Relaxed structures from a DFT study of Sb on Si's site next to Te on Si's site in Si (Fd-3m)

They can include metastable forms, forms that only their symmetry keeps from distorting, and reference structures, such as a clean host or a free molecule. Many lattices were held, and may come from another functional. Learned potentials proposed many of the starting structures, and made any amorphous part.

A supercell with the defect (1 Sb, 214 Si and 1 Te atoms, charge +1), relaxed in r2SCAN:
216
Lattice="16.3327 0 0 0 0 16.3327 0 -16.3327 0" pbc="T T T"
Si 0.683 -15.648 0.686
Si 6.129 -15.649 0.685
Si 11.563 -15.648 0.689
Si 3.408 -12.929 0.686
Si 8.846 -12.928 0.681
Si 14.287 -12.924 0.689
Si 0.684 -10.19 0.699
Si 6.125 -10.208 0.681
Si 11.566 -10.208 0.681
Si 3.406 -7.488 0.679
Si 8.846 -7.488 0.682
Si 14.286 -7.49 0.684
Si 0.681 -4.767 0.681
Si 6.126 -4.768 0.68
Si 11.566 -4.77 0.688
Si 3.405 -2.043 0.681
Si 8.827 -2.045 0.7
Si 14.286 -2.044 0.686
Si 4.769 -14.288 2.041
Si 10.206 -14.285 2.045
Si 15.652 -14.287 2.042
Si 2.044 -11.564 2.04
Si 7.486 -11.567 2.041
Si 12.925 -11.566 2.044
Si 4.766 -8.847 2.041
Si 10.207 -8.847 2.041
Si 15.651 -8.842 2.045
Si 2.045 -6.129 2.037
Si 7.487 -6.127 2.041
Si 12.927 -6.13 2.041
Si 4.768 -3.405 2.038
Si 10.203 -3.404 2.041
Si 15.652 -3.407 2.039
Si 2.046 -0.68 2.038
Si 7.481 -0.678 2.046
Si 12.926 -0.679 2.042
Si 3.41 -15.654 3.395
Si 14.29 -15.652 3.399
Si 8.843 -15.649 3.399
Si 0.68 -12.922 3.396
Si 6.126 -12.929 3.401
Si 11.564 -12.925 3.405
Si 3.406 -10.21 3.401
Si 8.846 -10.208 3.402
Si 14.286 -10.204 3.398
Si 0.684 -7.497 3.392
Si 6.127 -7.488 3.401
Si 11.567 -7.488 3.402
Si 3.409 -4.77 3.395
Si 8.848 -4.768 3.401
Si 14.292 -4.773 3.395
Si 0.685 -2.046 3.393
Si 6.134 -2.046 3.394
Si 11.561 -2.042 3.396
Si 2.052 -14.279 4.743
Si 15.653 -6.15 4.739
Si 2.048 -3.408 4.748
Si 12.918 -3.413 4.743
Si 4.786 -0.68 4.741
Si 15.656 -0.684 4.75
Si 7.486 -14.288 4.758
Si 12.93 -14.29 4.758
Si 4.767 -11.568 4.76
Si 10.206 -11.566 4.765
Si 15.654 -11.558 4.754
Si 2.045 -8.85 4.758
Si 7.487 -8.847 4.761
Si 12.927 -8.847 4.759
Si 4.767 -6.128 4.76
Si 10.207 -6.127 4.761
Si 7.49 -3.405 4.759
Si 10.198 -0.681 4.755
Si 0.698 -15.651 6.089
Si 6.132 -15.654 6.117
Si 11.553 -15.645 6.11
Si 3.407 -12.93 6.121
Si 8.841 -12.929 6.119
Si 14.283 -12.912 6.11
Si 0.681 -10.207 6.121
Si 6.127 -10.21 6.121
Si 11.567 -10.203 6.12
Si 3.409 -7.495 6.118
Si 8.848 -7.488 6.122
Si 14.291 -7.494 6.117
Si 0.699 -4.812 6.078
Si 6.133 -4.77 6.119
Si 11.569 -4.768 6.121
Si 3.446 -2.059 6.082
Si 14.291 -2.061 6.088
Si 8.846 -2.043 6.122
Si 15.694 -14.258 7.439
Si 15.609 -3.511 7.379
Si 12.901 -0.721 7.438
Si 2.143 -0.637 7.385
Si 4.784 -14.279 7.476
Si 10.197 -14.283 7.483
Si 2.049 -11.565 7.479
Si 7.488 -11.564 7.483
Si 12.922 -11.558 7.484
Si 4.77 -8.851 7.482
Si 10.203 -8.848 7.484
Si 15.652 -8.85 7.482
Si 2.048 -6.141 7.479
Si 7.49 -6.129 7.483
Si 12.918 -6.146 7.476
Si 4.779 -3.408 7.48
Si 10.206 -3.408 7.48
Si 7.489 -0.68 7.482
Si 14.095 -15.454 8.652
Si 3.438 -15.651 8.83
Si 8.841 -15.648 8.845
Si 6.132 -12.922 8.847
Si 11.497 -12.861 8.837
Si 3.406 -10.207 8.846
Si 8.828 -10.19 8.844
Si 14.286 -10.203 8.845
Si 0.685 -7.496 8.843
Si 6.135 -7.497 8.844
Si 11.56 -7.493 8.847
Si 3.45 -4.812 8.828
Si 8.846 -4.767 8.846
Si 14.289 -4.801 8.829
Si 6.134 -2.046 8.843
Si 0.677 -12.907 8.851
Sb 0.606 -1.98 8.921
Si 11.548 -2.037 8.851
Si 2.089 -14.258 10.166
Si 7.486 -14.287 10.208
Si 12.838 -14.201 10.202
Si 4.774 -11.558 10.206
Si 15.645 -11.554 10.215
Si 10.167 -11.528 10.217
Si 2.046 -8.85 10.208
Si 7.483 -8.842 10.209
Si 12.926 -8.846 10.209
Si 4.789 -6.15 10.207
Si 10.199 -6.133 10.207
Si 15.656 -6.138 10.204
Si 7.488 -3.407 10.208
Si 12.901 -3.448 10.167
Si 4.778 -0.684 10.204
Si 10.193 -0.674 10.214
Si 2.149 -3.511 10.251
Te 15.057 -0.078 10.803
Si 6.128 -15.652 11.57
Si 11.552 -15.65 11.573
Si 3.418 -12.912 11.578
Si 8.838 -12.924 11.573
Si 14.288 -12.916 11.573
Si 0.682 -10.203 11.574
Si 6.129 -10.204 11.574
Si 11.562 -10.2 11.573
Si 3.41 -7.494 11.569
Si 8.843 -7.49 11.574
Si 14.29 -7.49 11.57
Si 0.698 -4.801 11.571
Si 6.132 -4.773 11.568
Si 11.553 -4.778 11.578
Si 3.44 -2.061 11.57
Si 8.841 -2.044 11.574
Si 0.876 -15.453 11.766
Si 14.094 -2.234 11.766
Si 4.769 -14.29 12.93
Si 10.198 -14.286 12.934
Si 2.043 -11.558 12.938
Si 7.483 -11.566 12.935
Si 12.926 -11.559 12.934
Si 4.769 -8.847 12.933
Si 10.206 -8.844 12.935
Si 15.652 -8.846 12.934
Si 2.052 -6.146 12.942
Si 7.486 -6.13 12.933
Si 12.929 -6.13 12.931
Si 4.784 -3.413 12.942
Si 10.196 -3.404 12.938
Si 7.485 -0.679 12.934
Si 15.658 -14.201 13.022
Si 15.693 -3.448 12.959
Si 2.09 -0.721 12.959
Si 12.836 -0.689 13.024
Si 14.288 -15.65 14.309
Si 3.418 -15.645 14.308
Si 8.839 -15.648 14.297
Si 6.122 -12.925 14.296
Si 11.568 -12.93 14.292
Si 3.408 -10.203 14.294
Si 8.846 -10.208 14.294
Si 14.287 -10.2 14.298
Si 0.68 -7.493 14.3
Si 6.126 -7.488 14.293
Si 11.564 -7.484 14.296
Si 3.406 -4.768 14.291
Si 8.84 -4.77 14.295
Si 14.282 -4.778 14.307
Si 0.677 -2.037 14.312
Si 6.131 -2.042 14.299
Si 0.69 -12.861 14.363
Si 11.498 -2.054 14.362
Si 2.044 -14.283 15.663
Si 7.483 -14.285 15.654
Si 12.926 -14.286 15.662
Si 4.763 -11.566 15.654
Si 10.208 -11.569 15.652
Si 15.643 -11.528 15.693
Si 2.044 -8.848 15.657
Si 7.486 -8.847 15.654
Si 12.925 -8.844 15.654
Si 4.767 -6.127 15.653
Si 10.205 -6.123 15.655
Si 15.653 -6.133 15.661
Si 2.048 -3.408 15.654
Si 7.487 -3.404 15.657
Si 12.922 -3.404 15.664
Si 4.773 -0.681 15.662
Si 10.167 -0.67 15.693
Si 15.646 -0.674 15.667
